Relaxed structures: R-3c Ga2O3(01-12) on Fm-3m ZrO2(110)

2 cells of Ga2O3(01-12) on 3 of ZrO2(110), with [2-1-10] along [001]; the film is strained by +1.9% and +1.3% in the plane and −1.5% along its normal. The learned potential PET-MAD placed the film on the substrate, for up to three pairs of terminations. DFT then relaxed up to 6 Å on each side of the interface, with the rest of the substrate held and the rest of the film rigid, and the same atoms of each slab alone.

The strained slab of R-3c Ga2O3(01-12) alone (40 Ga and 60 O atoms), relaxed in r2SCAN+rVV10:
100
Lattice="0 5.0807 0 -10.7778 0 0 0 0 30.24" pbc="T T F"
O -9.994 0.588 6.928
O -4.606 0.587 6.928
O -7.301 4.642 6.929
O -1.911 4.642 6.929
Ga -6.399 1.152 7.343
Ga -1.01 1.151 7.343
Ga -9.094 4.078 7.343
Ga -3.704 4.077 7.343
O -7.853 2.318 7.87
O -2.463 2.318 7.87
O -10.546 2.91 7.87
O -5.157 2.911 7.871
Ga -9.371 1.396 8.664
Ga -3.982 1.396 8.664
Ga -6.676 3.832 8.664
Ga -1.287 3.832 8.663
O -5.959 0.538 9.123
O -0.57 0.538 9.123
O -8.653 4.691 9.123
O -3.264 4.691 9.123
O -9.536 2.129 10.435
O -4.147 2.129 10.434
O -6.841 3.101 10.434
O -1.452 3.101 10.434
Ga -6.101 1.341 10.824
Ga -0.713 1.341 10.824
Ga -8.796 3.888 10.824
Ga -3.407 3.888 10.824
O -7.571 0.343 11.568
O -2.183 0.342 11.568
O -10.266 4.887 11.569
O -4.877 4.887 11.569
Ga -9.046 1.348 12.276
Ga -3.657 1.348 12.276
Ga -6.352 3.881 12.276
Ga -0.963 3.881 12.276
O -5.6 2.115 12.618
O -0.211 2.115 12.618
O -8.292 3.116 12.618
O -2.903 3.116 12.618
O -9.212 0.577 14.029
O -3.823 0.577 14.029
O -6.519 4.657 14.029
O -1.13 4.657 14.029
Ga -5.762 1.344 14.373
Ga -0.373 1.344 14.373
Ga -8.457 3.894 14.371
Ga -3.068 3.894 14.371
O -7.241 2.343 15.112
O -1.852 2.343 15.112
O -9.935 2.888 15.111
O -4.546 2.888 15.111
Ga -8.718 1.341 15.854
Ga -3.329 1.341 15.854
Ga -6.023 3.888 15.854
Ga -0.634 3.888 15.854
O -10.659 0.576 16.196
O -5.27 0.576 16.196
O -7.967 4.656 16.196
O -2.578 4.656 16.196
O -8.885 2.117 17.607
O -3.496 2.117 17.607
O -6.19 3.117 17.607
O -0.801 3.117 17.607
Ga -5.434 1.354 17.949
Ga -0.045 1.354 17.949
Ga -8.128 3.885 17.951
Ga -2.739 3.885 17.951
O -6.912 0.348 18.689
O -1.524 0.348 18.689
O -9.607 4.884 18.69
O -4.218 4.884 18.69
Ga -8.389 1.344 19.421
Ga -3 1.344 19.421
Ga -5.694 3.892 19.423
Ga -0.305 3.892 19.423
O -10.336 2.131 19.799
O -4.947 2.131 19.799
O -7.639 3.103 19.8
O -2.25 3.103 19.8
O -8.54 0.539 21.125
O -3.151 0.539 21.125
O -5.847 4.697 21.127
O -0.459 4.697 21.127
Ga -10.496 1.404 21.576
Ga -5.107 1.404 21.576
Ga -7.803 3.831 21.576
Ga -2.414 3.831 21.576
O -6.637 2.312 22.369
O -1.248 2.312 22.369
O -9.333 2.921 22.369
O -3.944 2.921 22.369
Ga -8.076 1.145 22.903
Ga -2.687 1.145 22.903
Ga -10.772 4.089 22.903
Ga -5.383 4.089 22.903
O -9.872 0.603 23.328
O -4.483 0.603 23.328
O -7.179 4.63 23.328
O -1.79 4.63 23.328
